Relaxed surfaces of ScGe2 (Cmcm)

Miller indices refer to the conventional cell with roughly a = 3.9 Å, b = 14.9 Å, c = 3.8 Å. A slab's termination, or an adsorbate's site, needn't be the most stable one. Unless it was free, the lattice is the bulk crystal's, which may come from another functional.

A (111) slab (16 Ge and 8 Sc atoms), relaxed in r2SCAN:
24
Lattice="5.4084 0 0 -1.3789 7.6695 0 0 0 25.5358" pbc="T T F"
Ge 3.551 7.515 7.896
Ge 4.779 2.315 8.118
Sc 2.089 0.899 8.561
Ge 2.003 6.089 9.157
Sc -0.676 5.274 9.275
Ge 0.85 2.941 10.158
Ge 3.378 2.866 10.169
Sc 4.837 0.472 10.94
Ge 0.773 7.44 10.989
Sc 2.175 4.861 11.762
Ge -0.545 5.522 11.996
Ge 0.793 2.366 12.737
Ge 3.557 2.444 12.799
Ge 3.517 6.958 13.54
Sc 0.796 7.618 13.774
Ge 2.199 5.04 14.547
Sc -0.486 4.338 14.596
Ge 0.973 1.944 15.367
Ge 3.501 1.869 15.378
Sc 3.647 7.206 16.261
Ge 0.969 6.391 16.378
Sc 2.261 3.911 16.975
Ge -0.428 2.495 17.417
Ge -0.579 4.965 17.64

A (111) slab with O added as an adsorbate (32 Ge, 1 O and 16 Sc atoms), relaxed in r2SCAN with the first 26 atoms held:
49
Lattice="4.0296 7.6695 0 -6.7873 7.6695 0 0 0 25.5358" pbc="T T F"
Ge -1.858 7.515 6.646
Ge 3.551 7.515 6.646
Ge -0.629 2.315 6.868
Ge -2.008 9.984 6.868
Sc -4.698 8.569 7.311
Sc 0.71 8.569 7.311
Ge -3.405 6.089 7.907
Ge 2.003 6.089 7.907
Sc -0.676 5.274 8.025
Sc -2.055 12.943 8.025
Ge -2.031 2.866 8.919
Ge 0.85 2.941 8.908
Ge -3.409 10.535 8.919
Ge -0.529 10.611 8.908
Ge -4.635 7.44 9.739
Ge 0.773 7.44 9.739
Sc -1.951 8.142 9.69
Sc 3.458 8.142 9.69
Sc -3.233 4.861 10.512
Sc 2.175 4.861 10.512
Ge -0.545 5.522 10.746
Ge -1.924 13.191 10.746
Ge -1.851 2.444 11.549
Ge 0.793 2.366 11.487
Ge -0.586 10.036 11.487
Ge -3.23 10.113 11.549
Ge -1.897 6.97 12.273
Ge 3.526 6.978 12.306
Sc -4.604 7.629 12.548
Sc 0.789 7.611 12.48
Sc -0.48 4.309 13.321
Ge -3.172 5.035 13.294
Ge 2.235 5.003 13.305
Sc -1.808 11.978 13.279
Ge 1.003 1.963 14.146
Ge 2.136 9.47 14.12
Ge -0.356 9.596 14.115
Ge -3.303 9.581 14.16
Ge 0.86 6.384 14.962
Sc -1.806 7.22 15.01
Ge -4.456 6.322 15.066
Sc 3.597 7.067 15.121
Sc -3.054 3.87 15.687
Sc -4.467 11.775 15.848
Ge -0.436 2.503 16.12
Ge -1.812 10.057 16.13
Ge -0.511 4.988 16.453
O -3.26 13.232 16.574
Ge -1.517 12.607 16.925

A (111) slab with O added as an adsorbate (32 Ge, 1 O and 16 Sc atoms), relaxed in r2SCAN with the first 26 atoms held:
49
Lattice="4.0296 7.6695 0 -6.7873 7.6695 0 0 0 25.5358" pbc="T T F"
Ge -1.858 7.515 6.646
Ge 3.551 7.515 6.646
Ge -0.629 2.315 6.868
Ge -2.008 9.984 6.868
Sc -4.698 8.569 7.311
Sc 0.71 8.569 7.311
Ge -3.405 6.089 7.907
Ge 2.003 6.089 7.907
Sc -0.676 5.274 8.025
Sc -2.055 12.943 8.025
Ge -2.031 2.866 8.919
Ge 0.85 2.941 8.908
Ge -3.409 10.535 8.919
Ge -0.529 10.611 8.908
Ge -4.635 7.44 9.739
Ge 0.773 7.44 9.739
Sc -1.951 8.142 9.69
Sc 3.458 8.142 9.69
Sc -3.233 4.861 10.512
Sc 2.175 4.861 10.512
Ge -0.545 5.522 10.746
Ge -1.924 13.191 10.746
Ge -1.851 2.444 11.549
Ge 0.793 2.366 11.487
Ge -0.586 10.036 11.487
Ge -3.23 10.113 11.549
Ge 3.508 6.945 12.305
Ge -1.898 6.966 12.285
Sc -4.632 7.63 12.514
Sc 0.803 7.596 12.527
Sc -0.475 4.335 13.305
Ge -3.214 5.04 13.278
Ge 2.213 5.033 13.345
Sc -1.854 12 13.32
Ge -3.311 9.504 14.078
Ge -0.337 9.574 14.059
Ge 2.177 9.557 14.126
Ge 0.927 1.943 14.168
Sc -1.762 7.198 15.011
Sc 3.652 7.239 15.037
Ge -4.44 6.38 15.073
Ge 0.962 6.373 15.178
Sc -3.169 3.893 15.71
Sc -4.452 11.544 15.914
Ge -1.77 10.142 16.021
Ge -0.696 4.87 16.151
Ge -1.854 12.622 16.429
Ge 0.013 2.383 16.609
O -5.177 10.509 17.33

A (111) slab (32 Ge and 16 Sc atoms), relaxed in r2SCAN with the first 26 atoms held:
48
Lattice="4.0296 7.6695 0 -6.7873 7.6695 0 0 0 25.5358" pbc="T T F"
Ge -1.858 7.515 6.646
Ge 3.551 7.515 6.646
Ge -0.629 2.315 6.868
Ge -2.008 9.984 6.868
Sc -4.698 8.569 7.311
Sc 0.71 8.569 7.311
Ge -3.405 6.089 7.907
Ge 2.003 6.089 7.907
Sc -0.676 5.274 8.025
Sc -2.055 12.943 8.025
Ge -2.031 2.866 8.919
Ge 0.85 2.941 8.908
Ge -3.409 10.535 8.919
Ge -0.529 10.611 8.908
Ge -4.635 7.44 9.739
Ge 0.773 7.44 9.739
Sc -1.951 8.142 9.69
Sc 3.458 8.142 9.69
Sc -3.233 4.861 10.512
Sc 2.175 4.861 10.512
Ge -0.545 5.522 10.746
Ge -1.924 13.191 10.746
Ge -1.851 2.444 11.549
Ge 0.793 2.366 11.487
Ge -0.586 10.036 11.487
Ge -3.23 10.113 11.549
Ge -1.893 6.954 12.286
Ge 3.515 6.956 12.286
Sc -4.612 7.615 12.518
Sc 0.796 7.616 12.52
Sc -0.482 4.335 13.341
Ge -3.206 5.031 13.296
Ge 2.203 5.03 13.295
Sc -1.862 12.004 13.343
Ge 0.987 1.935 14.11
Ge -3.287 9.533 14.116
Ge 2.123 9.535 14.12
Ge -0.392 9.606 14.109
Sc -1.759 7.207 15.008
Sc 3.652 7.203 15.009
Ge -4.44 6.386 15.118
Ge 0.969 6.387 15.12
Sc -3.146 3.904 15.722
Sc -4.519 11.574 15.72
Ge -1.805 10.155 16.147
Ge -0.42 2.485 16.15
Ge -0.573 4.958 16.386
Ge -1.942 12.625 16.397
